Relaxed structures: P41212 SiO2(001) on P42/nmc ZrO2(100)

3 cells of SiO2(001) on 4 of ZrO2(100), with [110] along [010]; the film is strained by +2.7% and −1.0% in the plane and −0.6% along its normal. The learned potential PET-MAD placed the film on the substrate, for up to three pairs of terminations. DFT then relaxed up to 6 Å on each side of the interface, with the rest of the substrate held and the rest of the film rigid, and the same atoms of each slab alone.

The interface (154 O, 33 Si and 44 Zr atoms), relaxed in r2SCAN+rVV10:
231
Lattice="-7.1917 0 0 -3.5958 -10.4024 0 0 0 51.2" pbc="T T F"
O -8.991 -9.426 6.893
O -5.395 -9.426 6.893
O -8.99 -6.974 6.948
O -5.395 -6.974 6.948
O -5.395 -4.224 6.893
O -1.799 -4.224 6.893
O -5.395 -1.773 6.948
O -1.799 -1.773 6.948
Zr -7.192 -8.295 7.232
Zr -3.596 -8.295 7.232
Zr -7.192 -3.094 7.232
Zr -3.596 -3.094 7.232
Zr -8.989 -5.644 8.498
Zr -5.393 -5.644 8.498
Zr -5.393 -0.442 8.498
Zr -1.797 -0.442 8.498
O -7.19 -9.653 8.752
O -3.594 -9.653 8.752
O -7.193 -7.013 8.785
O -3.597 -7.013 8.785
O -7.19 -4.452 8.752
O -3.594 -4.452 8.752
O -7.193 -1.812 8.785
O -3.597 -1.812 8.785
O -8.992 -6.217 10.562
O -5.396 -6.217 10.562
O -5.396 -1.016 10.562
O -1.8 -1.016 10.562
O -8.989 -8.805 10.716
O -5.393 -8.805 10.716
Zr -7.189 -7.856 10.719
Zr -3.593 -7.856 10.719
O -5.393 -3.604 10.716
O -1.797 -3.604 10.716
Zr -7.189 -2.655 10.719
Zr -3.593 -2.655 10.719
O -7.192 -9.361 12.404
O -3.596 -9.361 12.404
O -7.192 -6.761 12.404
O -3.596 -6.761 12.404
Zr -5.394 -5.201 12.404
Zr -1.798 -5.201 12.404
O -7.192 -4.16 12.404
O -3.596 -4.16 12.404
O -7.192 -1.56 12.404
O -3.596 -1.56 12.404
Zr -5.394 0 12.404
Zr -1.798 0 12.404
O -8.99 -8.843 14.201
O -5.394 -8.843 14.201
Zr -7.192 -7.802 14.201
Zr -3.596 -7.802 14.201
O -8.99 -6.242 14.201
O -5.394 -6.242 14.201
O -5.394 -3.642 14.201
O -1.798 -3.642 14.201
Zr -7.192 -2.601 14.201
Zr -3.596 -2.601 14.201
O -5.394 -1.041 14.201
O -1.798 -1.041 14.201
O -7.192 -9.361 15.999
O -3.596 -9.361 15.999
O -7.192 -6.761 15.999
O -3.596 -6.761 15.999
Zr -5.394 -5.201 15.999
Zr -1.798 -5.201 15.999
O -7.192 -4.16 15.999
O -3.596 -4.16 15.999
O -7.192 -1.56 15.999
O -3.596 -1.56 15.999
Zr -5.394 0 15.999
Zr -1.798 0 15.999
O -8.99 -8.843 17.797
O -5.394 -8.843 17.797
Zr -7.192 -7.802 17.797
Zr -3.596 -7.802 17.797
O -8.99 -6.242 17.797
O -5.394 -6.242 17.797
O -5.394 -3.642 17.797
O -1.798 -3.642 17.797
Zr -7.192 -2.601 17.797
Zr -3.596 -2.601 17.797
O -5.394 -1.041 17.797
O -1.798 -1.041 17.797
O -7.192 -9.361 19.595
O -3.596 -9.361 19.595
O -7.192 -6.761 19.595
O -3.596 -6.761 19.595
Zr -5.394 -5.201 19.595
Zr -1.798 -5.201 19.595
O -7.192 -4.16 19.595
O -3.596 -4.16 19.595
O -7.192 -1.56 19.595
O -3.596 -1.56 19.595
Zr -5.394 0 19.595
Zr -1.798 0 19.595
O -5.443 -8.812 21.254
O -5.275 -6.207 21.346
O -1.795 -3.636 21.281
O -5.434 -1.076 21.336
O -8.934 -8.828 21.365
Zr -3.634 -7.865 21.4
Zr -7.166 -7.815 21.364
Zr -7.227 -2.554 21.387
Zr -3.566 -2.592 21.363
O -1.808 -1.087 21.432
O -9.02 -6.287 21.465
O -5.424 -3.678 21.572
O -3.623 -9.582 22.687
O -7.211 -9.427 23.194
O -6.859 -6.749 23.185
Zr -5.428 -5.141 23.151
O -3.797 -1.577 23.169
Zr -5.476 -0.029 23.216
Zr -9.017 -5.403 23.265
O -7.391 -4.18 23.293
O -3.441 -4.103 23.264
O -7.059 -1.614 23.305
O -3.804 -6.691 23.384
Zr -1.753 -0.089 23.354
O -5.145 -8.971 24.623
O -9.253 -9.009 24.805
Zr -7.246 -8.099 24.813
O -8.766 -6.606 24.812
O -5.43 -3.804 24.848
Zr -3.674 -2.676 24.836
O -1.876 -1.535 24.87
Zr -7.35 -2.81 24.961
Zr -3.511 -7.605 25.2
O -5.243 -1.131 25.218
O -1.946 -4.011 25.524
O -5.618 -6.872 25.813
O -3.236 -6.105 26.646
O -7.011 -8.762 26.745
O -6.885 -2.258 26.844
Si -5.618 -1.277 26.81
Si -2.137 -4.978 26.879
Si -5.752 -7.842 27.123
O -4.275 -8.641 27.222
O -4.203 -2.077 27.197
O -7.852 -5.494 27.336
O -9.505 -10.374 27.706
O -2.592 -3.912 28.049
Si -3.308 -9.289 28.387
O -5.97 -7.03 28.494
Si -3.329 -2.566 28.508
Si -7.008 -5.799 28.679
O -2.369 -1.346 28.916
O -9.613 -8.101 28.999
O -6.142 -4.508 29.084
O -4.248 -9.9 29.544
O -4.296 -2.833 29.77
O -8.006 -6.214 29.882
Si -1.533 -0.712 30.146
Si -8.764 -7.585 30.271
Si -5.15 -4.106 30.286
O -7.738 -8.744 30.715
O -4.14 -5.298 30.695
O -7.709 -1.841 30.691
O -2.48 -0.209 31.362
O -2.526 -7.243 31.519
O -6.034 -3.697 31.566
Si -7.29 -9.694 31.943
Si -3.694 -6.227 31.943
Si -7.29 -2.759 31.943
O -4.943 -7.139 32.4
O -1.348 -3.671 32.4
O -4.943 -0.204 32.4
O -6.824 -8.789 33.195
O -3.228 -5.322 33.195
O -6.824 -1.854 33.195
Si -5.874 -7.567 33.647
Si -2.278 -4.1 33.647
Si -5.874 -0.632 33.647
O -10.434 -9.82 34.093
O -6.839 -6.353 34.093
O -3.243 -2.886 34.093
O -4.947 -7.992 34.899
O -8.543 -4.525 34.899
O -4.947 -1.057 34.899
Si -3.703 -8.918 35.35
Si -7.299 -5.45 35.35
Si -3.703 -1.983 35.35
O -9.644 -8.007 35.806
O -6.048 -4.54 35.806
O -2.452 -1.072 35.806
O -4.168 -9.822 36.602
O -7.764 -6.355 36.602
O -4.168 -2.887 36.602
Si -8.714 -7.577 37.053
Si -5.118 -4.11 37.053
Si -1.522 -0.642 37.053
O -7.752 -8.793 37.5
O -4.156 -5.326 37.5
O -7.752 -1.858 37.5
O -9.642 -7.152 38.305
O -6.046 -3.685 38.305
O -2.45 -0.217 38.305
Si -7.29 -9.694 38.757
Si -3.694 -6.227 38.757
Si -7.29 -2.759 38.757
O -4.943 -7.139 39.213
O -1.348 -3.671 39.213
O -4.943 -0.204 39.213
O -6.838 -8.781 40.013
O -3.243 -5.314 40.013
O -6.838 -1.846 40.013
Si -5.87 -7.569 40.46
Si -2.274 -4.101 40.46
Si -5.87 -0.634 40.46
O -10.396 -9.793 40.904
O -6.8 -6.325 40.904
O -3.204 -2.858 40.904
O -4.968 -8.025 41.718
O -8.563 -4.558 41.718
O -4.968 -1.09 41.718
Si -3.718 -8.929 42.174
Si -7.314 -5.462 42.174
Si -3.718 -1.995 42.174
O -9.719 -7.954 42.669
O -6.123 -4.486 42.669
O -2.528 -1.019 42.669
O -4.135 -9.939 43.367
O -7.731 -6.472 43.367
O -4.135 -3.005 43.367
Si -8.381 -7.924 43.556
Si -4.785 -4.457 43.556
Si -1.189 -0.989 43.556
O -7.776 -9.091 44.301
O -4.18 -5.624 44.301
O -7.776 -2.157 44.301

The strained slab of P41212 SiO2(001) alone (66 O and 33 Si atoms), relaxed in r2SCAN+rVV10:
99
Lattice="-7.1917 0 0 -3.5958 -10.4024 0 0 0 32" pbc="T T F"
O -4.671 -7.37 6.59
Si -5.016 -6.905 7.993
O -6.982 -2.423 8.108
O -6.489 -6.255 8.383
O -3.911 -5.644 8.521
Si -6.335 -1.124 8.533
O -10.588 -10.082 8.613
Si -2.838 -4.556 8.639
O -3.256 -3.036 8.577
O -8.541 -4.794 9.009
O -4.842 -1 9.138
O -4.852 -7.939 9.287
Si -7.189 -5.529 9.599
Si -3.736 -8.963 9.748
Si -3.709 -1.977 9.74
O -9.575 -8.176 10.15
O -2.45 -1.106 10.209
O -6.178 -4.465 10.271
O -7.756 -6.421 10.828
O -4.26 -2.845 10.987
O -4.244 -9.778 11.061
Si -8.697 -7.61 11.368
Si -5.178 -4.097 11.467
Si -1.544 -0.643 11.468
O -7.715 -8.778 11.893
O -4.171 -5.29 11.887
O -7.735 -1.852 11.874
O -9.644 -7.11 12.596
O -2.484 -0.273 12.723
O -6.036 -3.686 12.762
Si -7.287 -9.685 13.14
Si -3.691 -6.218 13.14
Si -7.287 -2.75 13.14
O -4.941 -7.13 13.597
O -1.345 -3.662 13.597
O -4.941 -0.195 13.597
O -6.821 -8.78 14.392
O -3.225 -5.313 14.392
O -6.821 -1.845 14.392
Si -5.872 -7.558 14.844
Si -2.276 -4.091 14.844
Si -5.872 -0.623 14.844
O -10.432 -9.811 15.291
O -6.836 -6.344 15.291
O -3.24 -2.877 15.291
O -4.944 -7.983 16.096
O -8.54 -4.516 16.096
O -4.944 -1.048 16.096
Si -3.701 -8.909 16.547
Si -7.297 -5.441 16.547
Si -3.701 -1.974 16.547
O -9.642 -7.998 17.003
O -6.046 -4.531 17.003
O -2.45 -1.063 17.003
O -4.166 -9.813 17.799
O -7.762 -6.346 17.799
O -4.166 -2.878 17.799
Si -8.712 -7.568 18.251
Si -5.116 -4.101 18.251
Si -1.52 -0.633 18.251
O -7.749 -8.784 18.697
O -4.153 -5.317 18.697
O -7.749 -1.849 18.697
O -9.639 -7.143 19.503
O -6.043 -3.676 19.503
O -2.448 -0.208 19.503
Si -7.287 -9.685 19.954
Si -3.691 -6.218 19.954
Si -7.287 -2.75 19.954
O -4.941 -7.13 20.411
O -1.345 -3.662 20.411
O -4.941 -0.195 20.411
O -6.836 -8.772 21.21
O -3.24 -5.305 21.21
O -6.836 -1.837 21.21
Si -5.868 -7.56 21.658
Si -2.272 -4.092 21.658
Si -5.868 -0.625 21.658
O -10.393 -9.784 22.101
O -6.797 -6.316 22.101
O -3.201 -2.849 22.101
O -4.965 -8.016 22.915
O -8.561 -4.549 22.915
O -4.965 -1.081 22.915
Si -3.716 -8.92 23.372
Si -7.312 -5.453 23.372
Si -3.716 -1.986 23.372
O -9.717 -7.945 23.866
O -6.121 -4.477 23.866
O -2.525 -1.01 23.866
O -4.133 -9.93 24.564
O -7.729 -6.463 24.564
O -4.133 -2.996 24.564
Si -8.379 -7.915 24.753
Si -4.783 -4.447 24.753
Si -1.187 -0.98 24.753
O -7.773 -9.082 25.499
O -4.177 -5.615 25.499
O -7.773 -2.148 25.499

The interface (154 O, 33 Si and 44 Zr atoms), relaxed in r2SCAN+rVV10:
231
Lattice="-7.1917 0 0 -3.5958 -10.4024 0 0 0 51.2" pbc="T T F"
O -8.991 -9.426 6.608
O -5.395 -9.426 6.608
O -5.395 -4.224 6.608
O -1.799 -4.224 6.608
O -8.99 -6.974 6.663
O -5.395 -6.974 6.663
O -5.395 -1.773 6.663
O -1.799 -1.773 6.663
Zr -7.192 -8.295 6.947
Zr -3.596 -8.295 6.947
Zr -7.192 -3.094 6.947
Zr -3.596 -3.094 6.947
Zr -8.989 -5.644 8.213
Zr -5.393 -5.644 8.213
Zr -5.393 -0.442 8.213
Zr -1.797 -0.442 8.213
O -7.19 -9.653 8.467
O -3.594 -9.653 8.467
O -7.193 -7.013 8.5
O -3.597 -7.013 8.5
O -7.19 -4.452 8.467
O -3.594 -4.452 8.467
O -7.193 -1.812 8.5
O -3.597 -1.812 8.5
O -8.992 -6.217 10.277
O -5.396 -6.217 10.277
O -5.396 -1.016 10.277
O -1.8 -1.016 10.277
O -8.989 -8.805 10.431
O -5.393 -8.805 10.431
Zr -7.189 -7.856 10.434
Zr -3.593 -7.856 10.434
O -5.393 -3.604 10.431
O -1.797 -3.604 10.431
Zr -7.189 -2.655 10.434
Zr -3.593 -2.655 10.434
O -7.192 -9.361 12.119
O -3.596 -9.361 12.119
O -7.192 -6.761 12.119
O -3.596 -6.761 12.119
Zr -5.394 -5.201 12.119
Zr -1.798 -5.201 12.119
O -7.192 -4.16 12.119
O -3.596 -4.16 12.119
O -7.192 -1.56 12.119
O -3.596 -1.56 12.119
Zr -5.394 0 12.119
Zr -1.798 0 12.119
O -8.99 -8.843 13.916
O -5.394 -8.843 13.916
Zr -7.192 -7.802 13.916
Zr -3.596 -7.802 13.916
O -8.99 -6.242 13.916
O -5.394 -6.242 13.916
O -5.394 -3.642 13.916
O -1.798 -3.642 13.916
Zr -7.192 -2.601 13.916
Zr -3.596 -2.601 13.916
O -5.394 -1.041 13.916
O -1.798 -1.041 13.916
O -7.192 -9.361 15.714
O -3.596 -9.361 15.714
O -7.192 -6.761 15.714
O -3.596 -6.761 15.714
Zr -5.394 -5.201 15.714
Zr -1.798 -5.201 15.714
O -7.192 -4.16 15.714
O -3.596 -4.16 15.714
O -7.192 -1.56 15.714
O -3.596 -1.56 15.714
Zr -5.394 0 15.714
Zr -1.798 0 15.714
O -8.99 -8.843 17.512
O -5.394 -8.843 17.512
Zr -7.192 -7.802 17.512
Zr -3.596 -7.802 17.512
O -8.99 -6.242 17.512
O -5.394 -6.242 17.512
O -5.394 -3.642 17.512
O -1.798 -3.642 17.512
Zr -7.192 -2.601 17.512
Zr -3.596 -2.601 17.512
O -5.394 -1.041 17.512
O -1.798 -1.041 17.512
O -7.192 -9.361 19.31
O -3.596 -9.361 19.31
O -7.192 -6.761 19.31
O -3.596 -6.761 19.31
Zr -5.394 -5.201 19.31
Zr -1.798 -5.201 19.31
O -7.192 -4.16 19.31
O -3.596 -4.16 19.31
O -7.192 -1.56 19.31
O -3.596 -1.56 19.31
Zr -5.394 0 19.31
Zr -1.798 0 19.31
O -5.384 -8.813 21.028
O -1.8 -3.592 20.971
Zr -3.606 -2.664 21.036
O -5.428 -1.043 21.041
O -8.974 -8.857 21.146
Zr -7.165 -7.825 21.067
Zr -3.607 -7.805 21.091
O -5.374 -6.219 21.096
Zr -7.204 -2.594 21.087
O -9.012 -6.266 21.156
O -5.431 -3.667 21.154
O -1.744 -1.031 21.163
O -3.567 -9.429 22.836
O -3.595 -4.229 22.797
O -3.779 -1.61 22.825
O -7.148 -9.412 22.856
O -7.015 -6.828 22.927
O -7.325 -4.268 22.879
Zr -5.357 -0.093 22.905
O -3.758 -6.786 23
Zr -5.438 -5.233 22.981
O -6.936 -1.609 22.997
Zr -1.758 -0.086 23.039
Zr -9.065 -5.441 23.1
Zr -3.599 -2.776 24.447
Zr -7.172 -8.025 24.547
O -5.443 -3.72 24.537
O -1.833 -1.469 24.472
O -8.914 -9.179 24.635
O -5.364 -9.006 24.592
Zr -3.403 -8.081 24.585
Zr -7.407 -2.913 24.552
O -8.917 -6.701 24.652
O -1.972 -4.014 24.651
O -5.619 -6.379 25.128
O -4.914 -1.168 25.135
O -3.819 -7.762 26.505
O -7.84 -2.861 26.498
Si -5.134 -6.85 26.623
Si -4.638 -0.923 26.713
O -3.353 -2.022 26.844
O -6.461 -7.747 27.061
O -7.738 -9.881 27.265
Si -1.989 -2.84 27.375
O -6.022 -1.166 27.513
O -2.603 -4.304 27.583
O -4.782 -5.753 27.759
Si -6.888 -8.858 28.203
Si -3.433 -5.29 28.543
O -1.338 -2.18 28.698
Si -6.918 -1.796 28.72
O -5.67 -9.729 28.812
O -2.379 -6.419 28.991
O -6.004 -3.054 29.15
O -7.63 -8.061 29.41
O -3.943 -4.546 29.881
O -7.089 -0.671 29.872
Si -4.809 -10.148 30.134
Si -8.476 -6.836 30.109
Si -4.91 -3.334 30.301
O -4.066 -8.807 30.584
O -7.499 -5.611 30.61
O -3.979 -2.061 30.617
O -2.201 -0.307 31.297
O -9.297 -7.317 31.42
O -5.769 -3.714 31.599
Si -3.448 -8.115 31.873
Si -7.044 -4.648 31.873
Si -3.448 -1.18 31.873
O -4.698 -7.203 32.33
O -8.294 -3.736 32.33
O -4.698 -0.268 32.33
O -10.174 -9.02 33.125
O -6.578 -5.552 33.125
O -2.982 -2.085 33.125
Si -9.224 -10.242 33.577
Si -5.628 -6.775 33.577
Si -2.033 -3.307 33.577
O -6.593 -7.989 34.024
O -2.997 -4.521 34.024
O -6.593 -1.054 34.024
O -8.297 -9.817 34.829
O -4.701 -6.349 34.829
O -1.105 -2.882 34.829
Si -7.053 -8.891 35.28
Si -3.458 -5.424 35.28
Si -7.053 -1.957 35.28
O -5.802 -9.802 35.736
O -2.207 -6.335 35.736
O -5.802 -2.867 35.736
O -7.518 -7.987 36.532
O -3.922 -4.519 36.532
O -7.518 -1.052 36.532
Si -4.873 -10.232 36.984
Si -8.469 -6.764 36.984
Si -4.873 -3.297 36.984
O -3.91 -9.016 37.43
O -7.506 -5.548 37.43
O -3.91 -2.081 37.43
O -9.396 -7.19 38.235
O -5.8 -3.722 38.235
O -2.204 -0.255 38.235
Si -3.448 -8.115 38.687
Si -7.044 -4.648 38.687
Si -3.448 -1.18 38.687
O -4.698 -7.203 39.143
O -8.294 -3.736 39.143
O -4.698 -0.268 39.143
O -10.17 -9.012 39.947
O -6.574 -5.544 39.947
O -2.978 -2.077 39.947
Si -9.213 -10.233 40.394
Si -5.618 -6.766 40.394
Si -2.022 -3.298 40.394
O -6.556 -7.983 40.872
O -2.96 -4.516 40.872
O -6.556 -1.048 40.872
O -8.284 -9.793 41.636
O -4.688 -6.326 41.636
O -1.092 -2.858 41.636
Si -7.052 -8.866 42.123
Si -3.457 -5.399 42.123
Si -7.052 -1.931 42.123
O -5.8 -9.755 42.62
O -2.204 -6.288 42.62
O -5.8 -2.82 42.62
O -7.613 -7.967 43.347
O -4.017 -4.499 43.347
O -0.421 -1.032 43.347
Si -9.114 -7.486 43.661
Si -5.519 -4.018 43.661
Si -1.923 -0.551 43.661
O -2.944 -8.091 44.593
O -6.539 -4.624 44.593
O -2.944 -1.157 44.593

The strained slab of P41212 SiO2(001) alone (66 O and 33 Si atoms), relaxed in r2SCAN+rVV10:
99
Lattice="-7.1917 0 0 -3.5958 -10.4024 0 0 0 33.6" pbc="T T F"
O -4.468 -7.35 7.198
Si -5.165 -7.138 8.518
O -0.91 -2.468 8.735
O -6.569 -7.766 9.001
O -6.083 -1.333 9.087
O -2.998 -4.306 9.191
O -3.372 -1.753 9.409
Si -4.659 -0.879 9.423
Si -2.218 -2.94 9.551
O -8.093 -9.742 9.677
O -4.667 -6.273 9.771
Si -6.954 -8.723 10.242
Si -7.219 -2.16 10.178
Si -3.46 -5.354 10.335
O -5.689 -9.605 10.653
O -2.224 -6.304 10.733
O -5.971 -3.086 10.78
O -1.425 -2.956 10.959
O -7.35 -0.838 11.186
O -7.569 -7.97 11.507
O -3.995 -4.563 11.635
Si -4.791 -10.226 11.856
Si -8.485 -6.723 11.979
Si -4.968 -3.321 12.015
O -3.887 -9.013 12.414
O -7.47 -5.548 12.396
O -4.053 -2.028 12.381
O -2.19 -0.343 13.044
O -9.407 -7.152 13.228
O -5.805 -3.677 13.334
Si -3.456 -8.102 13.652
Si -7.051 -4.635 13.652
Si -3.456 -1.167 13.652
O -4.705 -7.191 14.109
O -8.301 -3.723 14.109
O -4.705 -0.256 14.109
O -10.181 -9.007 14.904
O -6.585 -5.54 14.904
O -2.99 -2.072 14.904
Si -9.232 -10.229 15.356
Si -5.636 -6.762 15.356
Si -2.04 -3.295 15.356
O -6.6 -7.976 15.802
O -3.005 -4.509 15.802
O -6.601 -1.041 15.802
O -8.304 -9.804 16.608
O -4.708 -6.337 16.608
O -1.113 -2.869 16.608
Si -7.061 -8.879 17.059
Si -3.465 -5.411 17.059
Si -7.061 -1.944 17.059
O -5.81 -9.789 17.515
O -2.214 -6.322 17.515
O -5.81 -2.854 17.515
O -7.526 -7.974 18.311
O -3.93 -4.507 18.311
O -7.526 -1.039 18.311
Si -4.88 -10.219 18.762
Si -8.476 -6.752 18.762
Si -4.88 -3.284 18.762
O -3.918 -9.003 19.209
O -7.513 -5.536 19.209
O -3.917 -2.068 19.209
O -9.403 -7.177 20.014
O -5.808 -3.71 20.014
O -2.212 -0.242 20.014
Si -3.456 -8.102 20.466
Si -7.051 -4.635 20.466
Si -3.456 -1.167 20.466
O -4.705 -7.191 20.922
O -8.301 -3.723 20.922
O -4.705 -0.256 20.922
O -10.178 -8.999 21.726
O -6.582 -5.532 21.726
O -2.986 -2.064 21.726
Si -9.221 -10.22 22.173
Si -5.625 -6.753 22.173
Si -2.029 -3.286 22.173
O -6.564 -7.971 22.651
O -2.968 -4.503 22.651
O -6.563 -1.036 22.651
O -8.291 -9.781 23.415
O -4.695 -6.313 23.415
O -1.099 -2.846 23.415
Si -7.06 -8.854 23.902
Si -3.464 -5.386 23.902
Si -7.06 -1.919 23.902
O -5.807 -9.742 24.398
O -2.211 -6.275 24.398
O -5.807 -2.808 24.398
O -7.62 -7.954 25.126
O -4.024 -4.487 25.126
O -0.428 -1.019 25.126
Si -9.122 -7.473 25.439
Si -5.526 -4.006 25.439
Si -1.93 -0.538 25.439
O -2.951 -8.079 26.372
O -6.547 -4.611 26.372
O -2.951 -1.144 26.372
